Relaxed structures: In0.4375Al0.3125Ga0.25P/Ge on Ge(110)

Each layer is strained to the substrate's lattice, and an alloy is one quasirandom cell.

Bulk In0.4375Al0.3125Ga0.25P, strained in its (110) plane (5 Al, 4 Ga, 7 In and 16 P atoms), relaxed in r2SCAN+rVV10:
32
Lattice="7.9903 0 0 0 11.3 0 0 0 7.9542" pbc="T T T"
P 5.988 4.035 0.999
P 1.994 4.243 0.994
In 4.053 5.673 1.015
In 7.925 5.674 1.016
P 5.881 9.783 0.992
Al 4.043 11.263 1.009
In 7.94 11.271 1.009
P 2.105 9.914 1.092
P 4.112 1.296 2.982
In 2.039 2.771 3.02
Al 5.961 2.767 3.009
P 7.984 7.268 2.985
Al 2.031 8.538 3.021
Ga 5.963 8.52 3.016
P 7.887 1.413 3.096
P 4.009 7.153 3.091
P 1.996 10.028 4.877
P 5.883 4.151 4.955
P 2.106 4.36 4.971
Ga 4.052 5.677 4.955
In 7.933 5.676 4.952
P 5.989 9.894 4.971
Al 4.04 11.271 4.956
Al 7.941 11.279 4.958
P 7.895 1.388 6.852
In 2.034 2.771 6.922
Ga 5.955 2.759 6.923
P 4.106 7.066 6.856
In 2.032 8.526 6.926
Ga 5.957 8.517 6.925
P 4.092 1.273 6.958
P 7.88 7.18 6.961

A superlattice of the two layers (10 Al, 8 Ga, 64 Ge, 14 In and 32 P atoms), relaxed in r2SCAN:
128
Lattice="7.9903 0 0 0 11.3 0 0 0 31.889" pbc="T T T"
P 1.999 4.092 0.939
In 4.021 5.608 1.03
In 7.963 5.602 0.992
P 5.905 9.73 1.041
Al 4.011 11.158 1.048
In 7.982 11.207 1.022
P 5.991 4.006 1.098
P 2.095 9.742 1.051
P 4.106 1.155 3.034
In 2.037 2.625 2.991
Al 5.958 2.626 3.04
P 7.988 7.134 3.013
Al 2.026 8.393 3.025
Ga 5.964 8.383 3.031
P 4.002 7.026 3.144
P 7.887 1.283 3.15
P 2.105 4.228 4.94
P 1.994 9.901 4.869
P 5.877 4.019 4.975
Ga 4.05 5.548 4.994
In 7.93 5.537 4.973
P 5.989 9.76 4.988
Al 4.039 11.133 4.995
Al 7.939 11.146 4.997
P 7.893 1.255 6.888
In 2.029 2.644 6.905
Ga 5.954 2.626 6.935
P 4.102 6.932 6.895
In 2.026 8.39 6.918
Ga 5.957 8.381 6.938
P 4.087 1.146 6.981
P 7.878 7.042 6.984
P 1.991 4.107 8.941
P 5.881 9.657 8.949
P 5.986 3.906 8.953
In 4.047 5.541 9.01
In 7.926 5.544 9.002
P 2.103 9.781 9.036
Al 4.039 11.129 8.974
In 7.941 11.142 9.002
P 4.113 1.159 10.945
Al 5.959 2.632 10.946
In 2.04 2.633 10.966
P 7.983 7.145 10.97
Al 2.028 8.413 10.966
Ga 5.962 8.395 10.965
P 7.884 1.283 11.096
P 4.007 7.033 11.082
P 1.995 9.895 12.811
P 5.887 4.036 12.857
P 2.104 4.235 12.902
Ga 4.05 5.547 12.943
In 7.936 5.542 12.931
P 5.991 9.746 12.921
Al 4.041 11.128 12.914
Al 7.941 11.136 12.953
P 4.086 1.253 14.845
P 7.894 1.28 14.852
In 2.01 2.73 14.921
Ga 5.972 2.72 14.857
P 4.095 6.944 14.869
In 2.021 8.429 14.886
Ga 5.972 8.414 14.906
P 7.893 7.023 14.98
Ge 5.989 4.24 16.814
Ge 5.98 9.917 16.849
Ge 4.028 0.083 16.897
Ge 7.95 0.078 16.882
Ge 1.992 4.364 16.922
Ge 4.031 5.718 16.88
Ge 7.946 5.722 16.924
Ge 2.001 10.027 16.915
Ge 4 1.565 18.862
Ge 7.98 1.554 18.854
Ge 1.992 2.974 18.916
Ge 5.993 2.971 18.898
Ge 4.004 7.199 18.851
Ge 7.977 7.197 18.884
Ge 1.995 8.613 18.9
Ge 5.991 8.616 18.907
Ge 0.005 0.132 20.856
Ge 3.989 0.134 20.862
Ge 1.996 4.364 20.919
Ge 5.993 4.379 20.896
Ge 0.004 5.786 20.883
Ge 3.99 5.784 20.859
Ge 1.998 10.009 20.907
Ge 5.991 10.029 20.897
Ge 0.002 1.544 22.861
Ge 3.995 1.541 22.874
Ge 2 2.956 22.91
Ge 5.993 2.958 22.895
Ge 0 7.204 22.875
Ge 3.997 7.199 22.859
Ge 2 8.613 22.912
Ge 5.992 8.617 22.896
Ge 0 0.135 24.862
Ge 3.999 0.137 24.884
Ge 2 4.377 24.897
Ge 5.995 4.37 24.903
Ge 0 5.786 24.864
Ge 4 5.787 24.856
Ge 2 10.022 24.914
Ge 5.995 10.02 24.905
Ge 0.004 1.551 26.853
Ge 3.997 1.556 26.881
Ge 1.998 2.967 26.895
Ge 5.998 2.964 26.919
Ge 0.002 7.185 26.862
Ge 4 7.194 26.852
Ge 1.999 8.603 26.916
Ge 5.998 8.605 26.91
Ge 0.004 0.145 28.845
Ge 3.999 5.786 28.841
Ge 3.996 0.155 28.882
Ge 2.007 4.372 28.9
Ge 5.99 4.37 28.944
Ge 0.004 5.787 28.862
Ge 2.005 10.038 28.912
Ge 5.991 10.05 28.9
Ge 2.028 2.869 30.843
Ge 4.007 7.156 30.841
Ge 7.984 7.19 30.846
Ge 0.007 1.501 30.859
Ge 5.972 2.865 30.912
Ge 2.018 8.568 30.884
Ge 5.979 8.576 30.865
Ge 3.997 1.41 30.975
